Relaxed structures: Cmcm InVO4(010) on C2/c Y2GeO5(20-1)

3 cells of InVO4(010) on 2 of Y2GeO5(20-1), with [001] along [010]; the film is strained by +4.8% and +2.8% in the plane and −3.2% along its normal. The learned potential PET-MAD placed the film on the substrate, for up to three pairs of terminations. DFT then relaxed up to 6 Å on each side of the interface, with the rest of the substrate held and the rest of the film rigid, and the same atoms of each slab alone.

The interface (20 Ge, 30 In, 220 O, 30 V and 40 Y atoms), relaxed in r2SCAN+rVV10:
340
Lattice="6.8037 0 0 0 18.0887 0 0 0 51.2" pbc="T T F"
O 0.301 5.425 6.649
O 3.703 14.469 6.649
O 6.477 1.491 7.372
O 3.075 10.535 7.372
Y 1.761 0.901 7.744
O 6.332 7.994 7.741
Y 5.163 9.945 7.744
O 2.93 17.039 7.741
O 1.775 3.167 7.786
Ge 0.658 6.602 7.841
O 5.177 12.211 7.786
Ge 4.06 15.646 7.841
Y 6.46 3.691 7.9
Y 3.058 12.735 7.9
O 4.326 4.53 8.203
O 0.924 13.574 8.203
O 2.235 7.182 8.416
O 5.637 16.227 8.416
O 3.589 1.698 8.783
Ge 3.144 3.412 8.841
O 0.187 10.742 8.783
Ge 6.546 12.457 8.841
Y 4.579 6.673 8.896
Y 1.177 15.717 8.896
Y 5.419 0.47 8.962
Y 2.018 9.514 8.962
O 6.78 5.779 9.304
O 3.378 14.824 9.304
O 4.217 8.91 9.357
O 0.815 17.954 9.357
O 5.957 2.582 9.871
O 2.555 11.627 9.871
O 2.55 3.971 10.381
O 5.952 13.016 10.381
O 4.052 6.583 10.939
O 0.65 15.627 10.939
Y 1.677 5.991 11.102
Y 5.079 15.036 11.102
O 2.001 8.642 11.235
O 5.403 17.686 11.235
Ge 6.177 2.994 11.532
Ge 2.775 12.038 11.532
Y 4.265 8.83 11.568
Y 0.863 17.874 11.568
O 2.874 0.806 11.736
O 6.276 9.851 11.736
O 0.079 4.545 11.909
O 3.481 13.589 11.909
O 0.49 1.869 12.245
O 0.011 7.137 12.188
O 3.892 10.913 12.245
O 3.413 16.181 12.188
Y 2.511 2.922 12.405
Ge 0.647 8.757 12.396
Y 5.913 11.966 12.405
Ge 4.049 17.801 12.396
O 4.769 3.102 12.602
O 1.368 12.147 12.602
Y 5.051 5.701 12.724
Y 1.649 14.745 12.724
O 2.731 5.162 12.943
O 6.133 14.207 12.943
O 4.457 7.795 13.528
O 1.055 16.839 13.528
O 4.457 0.207 14.006
O 1.055 9.251 14.006
O 2.731 2.84 14.591
O 6.133 11.884 14.591
Y 5.051 2.301 14.81
Y 1.649 11.345 14.81
O 4.769 4.9 14.933
O 1.368 13.944 14.933
Y 2.511 5.08 15.129
Ge 4.049 8.29 15.139
Y 5.913 14.124 15.129
Ge 0.647 17.334 15.139
O 0.011 0.865 15.347
O 0.49 6.133 15.289
O 3.413 9.909 15.347
O 3.892 15.177 15.289
O 6.792 3.41 15.82
O 3.39 12.454 15.82
O 2.912 7.186 15.878
O 6.314 16.23 15.878
Ge 6.157 5.029 16.028
Y 0.891 8.239 16.038
Ge 2.755 14.074 16.028
Y 4.293 17.283 16.038
O 5.436 8.419 16.234
O 2.034 17.464 16.234
Y 1.752 1.973 16.357
Y 5.154 11.018 16.357
O 4.072 1.435 16.576
O 0.671 10.479 16.576
O 2.347 4.068 17.161
O 5.749 13.112 17.161
O 5.749 5.524 17.639
O 2.347 14.568 17.639
O 0.671 8.157 18.223
O 4.072 17.201 18.223
Y 5.154 7.618 18.442
Y 1.752 16.663 18.442
O 2.034 1.172 18.565
O 5.436 10.217 18.565
Y 4.293 1.353 18.762
Ge 2.755 4.562 18.771
Y 0.891 10.397 18.762
Ge 6.157 13.607 18.771
O 6.314 2.406 18.922
O 2.912 11.45 18.922
O 3.355 6.198 18.964
O 6.755 15.235 18.962
O 6.728 17.817 19.313
O 3.95 3.481 19.397
O 0.558 12.523 19.403
O 3.464 8.716 19.505
Ge 0.637 1.294 19.634
Y 5.925 4.515 19.638
Y 2.553 13.526 19.64
Ge 4.046 10.353 19.651
O 1.388 4.665 19.906
Y 1.631 7.276 19.997
O 4.82 13.662 19.953
Y 5.077 16.382 20.014
O 6.133 6.766 20.245
O 2.702 15.715 20.176
O 4.095 0.241 20.723
O 1.248 9.419 20.806
O 0.948 1.696 21.287
O 4.349 10.88 21.287
O 6.029 4.445 21.834
O 2.759 13.413 21.945
O 0.225 16.776 21.989
O 3.381 2.682 22.151
Y 1.467 3.804 22.181
O 1.318 6.428 22.231
O 0.04 11.695 22.163
Y 4.997 12.957 22.197
O 4.557 15.562 22.24
Y 2.302 15.803 22.25
Ge 3.696 0.943 22.263
Ge 0.601 10.032 22.298
Y 5.894 6.595 22.489
O 3.797 7.372 22.531
O 6.197 8.885 22.79
O 0.045 14.264 22.889
Y 4.071 9.642 23.062
Ge 6.04 15.827 23.11
O 2.575 17.919 23.083
O 5.161 1.038 23.184
Y 0.462 0.681 23.278
O 1.937 10.461 23.423
Y 5.168 3.322 23.525
Ge 2.508 6.679 23.473
Y 1.49 12.697 23.463
O 0.464 2.773 23.696
O 4.759 11.442 24.087
O 2.381 5.179 24.333
O 5.393 5.386 24.395
O 2.271 14.713 24.389
O 6.202 16.891 24.49
O 3.068 2.422 24.731
O 2.295 8.033 24.655
O 4.896 14.254 24.669
O 4.905 8.396 25.052
V 3.499 14.389 25.503
O 5.467 2.33 25.686
V 3.522 8.267 25.891
V 3.852 2.253 26.127
In 5.104 11.347 26.087
O 3.158 12.737 26.11
O 0.189 12.734 26.277
In 5.386 17.29 26.346
O 0.382 0.574 26.393
In 1.996 5.207 26.448
In 5.394 5.317 26.418
O 3.612 15.881 26.433
O 3.627 0.481 26.533
O 0.322 6.77 26.53
O 0.09 9.916 26.463
O 3.323 9.942 26.453
O 0.338 3.923 26.705
O 3.594 6.749 26.685
In 1.701 11.254 26.734
O 0.361 15.81 26.686
In 1.96 17.288 26.67
O 3.633 3.873 26.833
V 0.214 2.24 27.281
V 0.201 8.319 27.35
V 0.255 14.217 27.377
O 4.856 11.369 28.231
O 1.576 2.136 28.265
O 5.723 2.154 28.334
O 5.648 8.282 28.319
O 1.564 8.407 28.314
O 1.604 14.096 28.344
O 5.686 14.208 28.317
O 5.138 5.336 28.52
O 5.092 17.265 28.465
O 2.265 5.313 28.613
O 2.25 17.238 28.716
O 2.147 11.295 28.757
V 3.721 5.256 29.405
V 3.681 11.284 29.414
V 3.747 17.302 29.448
O 3.726 0.783 30.266
O 3.772 3.681 30.266
O 3.726 6.812 30.266
O 3.772 9.711 30.266
O 3.726 12.842 30.266
O 3.772 15.74 30.266
In 2.05 2.231 30.428
In 5.45 2.234 30.431
In 2.05 8.261 30.428
In 5.45 8.263 30.431
In 2.05 14.29 30.428
In 5.45 14.293 30.431
O 0.324 0.782 30.592
O 0.371 3.679 30.596
O 0.324 6.812 30.592
O 0.371 9.708 30.596
O 0.324 12.841 30.592
O 0.371 15.738 30.596
V 0.346 5.247 31.465
V 0.346 11.276 31.465
V 0.346 17.306 31.465
O 5.797 5.176 32.433
O 1.701 5.317 32.431
O 5.797 11.205 32.433
O 1.701 11.347 32.431
O 5.797 17.235 32.433
O 1.701 17.376 32.431
O 2.395 2.164 32.514
O 5.103 2.299 32.516
O 2.395 8.193 32.514
O 5.103 8.328 32.516
O 2.395 14.223 32.514
O 5.103 14.358 32.516
V 3.748 2.233 33.481
V 3.748 8.262 33.481
V 3.748 14.292 33.481
O 3.772 0.666 34.354
O 3.726 3.798 34.354
O 3.772 6.696 34.354
O 3.726 9.827 34.354
O 3.772 12.726 34.354
O 3.726 15.857 34.354
In 2.05 5.246 34.516
In 5.45 5.249 34.519
In 2.05 11.275 34.516
In 5.45 11.278 34.519
In 2.05 17.305 34.516
In 5.45 17.308 34.519
O 0.371 0.664 34.685
O 0.324 3.797 34.681
O 0.371 6.694 34.685
O 0.324 9.827 34.681
O 0.371 12.723 34.685
O 0.324 15.856 34.681
V 0.346 2.232 35.554
V 0.346 8.261 35.554
V 0.346 14.291 35.554
O 5.797 2.161 36.521
O 1.701 2.303 36.519
O 5.797 8.19 36.521
O 1.701 8.332 36.519
O 5.797 14.22 36.521
O 1.701 14.362 36.519
O 2.395 5.178 36.602
O 5.103 5.314 36.604
O 2.395 11.208 36.602
O 5.103 11.343 36.604
O 2.395 17.238 36.602
O 5.103 17.373 36.604
V 3.748 5.247 37.569
V 3.748 11.277 37.569
V 3.748 17.306 37.569
O 3.726 0.783 38.443
O 3.772 3.681 38.442
O 3.726 6.812 38.443
O 3.772 9.711 38.442
O 3.726 12.842 38.443
O 3.772 15.74 38.442
In 2.05 2.231 38.604
In 5.45 2.234 38.607
In 2.05 8.261 38.604
In 5.45 8.263 38.607
In 2.05 14.29 38.604
In 5.45 14.293 38.607
O 0.324 0.782 38.769
O 0.371 3.679 38.773
O 0.324 6.812 38.769
O 0.371 9.708 38.773
O 0.324 12.841 38.769
O 0.371 15.738 38.773
V 0.348 5.247 39.594
V 0.348 11.277 39.594
V 0.348 17.306 39.594
O 5.743 5.233 40.474
O 1.757 5.264 40.474
O 1.757 11.294 40.474
O 5.743 11.263 40.474
O 1.757 17.323 40.474
O 5.743 17.293 40.474
O 2.419 2.233 40.755
O 5.083 2.229 40.755
O 2.419 8.263 40.755
O 5.083 8.259 40.755
O 2.419 14.292 40.755
O 5.083 14.288 40.755
V 3.75 2.229 41.746
V 3.75 8.259 41.746
V 3.75 14.288 41.746
O 3.746 0.59 42.569
O 3.749 3.865 42.572
In 2.01 5.244 42.563
In 5.485 5.242 42.563
O 3.746 6.619 42.569
O 3.749 9.895 42.572
In 2.01 11.274 42.563
In 5.485 11.272 42.563
O 3.746 12.649 42.569
O 3.749 15.925 42.572
In 2.01 17.303 42.563
In 5.485 17.301 42.563
O 0.345 0.547 42.798
O 0.349 3.906 42.784
O 0.345 6.577 42.798
O 0.349 9.936 42.784
O 0.345 12.606 42.798
O 0.349 15.966 42.784
V 0.335 2.23 43.653
V 0.335 8.26 43.653
V 0.335 14.289 43.653
O 5.777 2.236 44.519
O 5.777 8.266 44.519
O 5.777 14.296 44.519
O 1.661 2.232 44.57
O 1.661 8.262 44.57
O 1.661 14.292 44.57

The strained slab of Cmcm InVO4(010) alone (30 In, 120 O and 30 V atoms), relaxed in r2SCAN+rVV10:
180
Lattice="6.8037 0 0 0 18.0887 0 0 0 33.6" pbc="T T F"
O 3.981 8.258 6.548
O 3.44 14.292 6.548
O 3.988 2.237 6.553
O 1.726 2.211 7.963
V 3.387 2.228 8.022
O 1.724 8.286 7.964
V 3.386 8.266 8.018
V 4.034 14.291 8.019
O 5.695 14.29 7.967
O 3.77 0.56 8.754
O 3.728 3.903 8.757
O 3.725 6.589 8.751
O 3.772 9.933 8.752
O 3.67 12.618 8.752
O 3.672 15.964 8.753
O 0.27 3.931 9.043
In 2.016 5.247 9.015
In 5.375 5.247 9.035
O 0.269 6.565 9.043
In 2.043 11.233 9.026
In 5.4 11.324 9.02
O 0.381 12.596 9.041
O 0.381 15.986 9.04
In 2.043 17.349 9.027
In 5.4 17.258 9.021
O 0.261 0.525 9.056
O 0.261 9.97 9.056
V 0.444 2.229 9.75
V 0.444 8.265 9.751
V 0.211 14.291 9.753
O 1.747 2.223 10.796
O 5.915 2.242 10.779
O 1.747 8.263 10.797
O 5.914 8.261 10.78
O 1.544 14.289 10.779
O 5.712 14.296 10.8
O 2.32 5.234 11.076
O 5.135 5.263 11.099
O 2.325 11.252 11.089
O 5.138 11.304 11.084
O 2.324 17.302 11.09
O 5.138 17.308 11.084
V 3.725 5.248 11.967
V 3.733 11.277 11.966
V 3.733 17.307 11.966
O 3.714 0.784 12.768
O 3.76 3.682 12.768
O 3.714 6.813 12.768
O 3.76 9.711 12.768
O 3.714 12.843 12.768
O 3.76 15.741 12.768
In 2.038 2.232 12.93
In 5.439 2.235 12.933
In 2.038 8.261 12.93
In 5.439 8.264 12.933
In 2.038 14.291 12.93
In 5.439 14.294 12.933
O 0.311 0.783 13.094
O 0.359 3.679 13.098
O 0.311 6.813 13.094
O 0.359 9.709 13.098
O 0.311 12.842 13.094
O 0.359 15.739 13.098
V 0.334 5.247 13.968
V 0.334 11.277 13.968
V 0.334 17.306 13.968
O 5.785 5.176 14.935
O 1.689 5.318 14.933
O 5.785 11.206 14.935
O 1.689 11.348 14.933
O 5.785 17.235 14.935
O 1.689 17.377 14.933
O 2.383 2.164 15.016
O 5.091 2.3 15.018
O 2.383 8.194 15.016
O 5.091 8.329 15.018
O 2.383 14.223 15.016
O 5.091 14.359 15.018
V 3.736 2.233 15.983
V 3.736 8.263 15.983
V 3.736 14.293 15.983
O 3.76 0.667 16.856
O 3.714 3.799 16.857
O 3.76 6.697 16.856
O 3.714 9.828 16.857
O 3.76 12.726 16.856
O 3.714 15.858 16.857
In 2.038 5.247 17.018
In 5.439 5.249 17.021
In 2.038 11.276 17.018
In 5.439 11.279 17.021
In 2.038 17.306 17.018
In 5.439 17.308 17.021
O 0.359 0.665 17.187
O 0.311 3.798 17.183
O 0.359 6.694 17.187
O 0.311 9.827 17.183
O 0.359 12.724 17.187
O 0.311 15.857 17.183
V 0.334 2.233 18.056
V 0.334 8.262 18.056
V 0.334 14.292 18.056
O 5.785 2.162 19.024
O 1.689 2.303 19.021
O 5.785 8.191 19.024
O 1.689 8.333 19.021
O 5.785 14.221 19.024
O 1.689 14.362 19.021
O 2.383 5.179 19.104
O 5.091 5.314 19.106
O 2.383 11.209 19.104
O 5.091 11.344 19.106
O 2.383 17.238 19.104
O 5.091 17.373 19.106
V 3.736 5.248 20.071
V 3.736 11.278 20.071
V 3.736 17.307 20.071
O 3.714 0.784 20.945
O 3.76 3.682 20.945
O 3.714 6.813 20.945
O 3.76 9.711 20.945
O 3.714 12.843 20.945
O 3.76 15.741 20.945
In 2.038 2.232 21.107
In 5.439 2.235 21.109
In 2.038 8.261 21.107
In 5.439 8.264 21.109
In 2.038 14.291 21.107
In 5.439 14.294 21.109
O 0.311 0.783 21.271
O 0.359 3.679 21.275
O 0.311 6.813 21.271
O 0.359 9.709 21.275
O 0.311 12.842 21.271
O 0.359 15.739 21.275
V 0.336 5.248 22.096
V 0.336 11.277 22.096
V 0.336 17.307 22.096
O 5.731 5.234 22.976
O 1.745 5.265 22.976
O 1.745 11.295 22.976
O 5.731 11.264 22.976
O 1.745 17.324 22.976
O 5.731 17.293 22.976
O 2.407 2.234 23.257
O 5.071 2.23 23.258
O 2.407 8.264 23.257
O 5.071 8.26 23.258
O 2.407 14.293 23.257
O 5.071 14.289 23.258
V 3.738 2.23 24.248
V 3.738 8.259 24.248
V 3.738 14.289 24.248
O 3.734 0.591 25.071
O 3.737 3.866 25.074
In 1.999 5.245 25.066
In 5.473 5.243 25.066
O 3.734 6.62 25.071
O 3.737 9.896 25.074
In 1.999 11.274 25.066
In 5.473 11.273 25.066
O 3.734 12.65 25.071
O 3.737 15.925 25.074
In 1.999 17.304 25.066
In 5.473 17.302 25.066
O 0.333 0.548 25.3
O 0.337 3.907 25.286
O 0.333 6.577 25.3
O 0.337 9.937 25.286
O 0.333 12.607 25.3
O 0.337 15.966 25.286
V 0.323 2.231 26.155
V 0.323 8.26 26.155
V 0.323 14.29 26.155
O 5.765 2.237 27.021
O 5.765 8.267 27.021
O 5.765 14.296 27.021
O 1.649 2.233 27.072
O 1.649 8.263 27.072
O 1.649 14.293 27.072
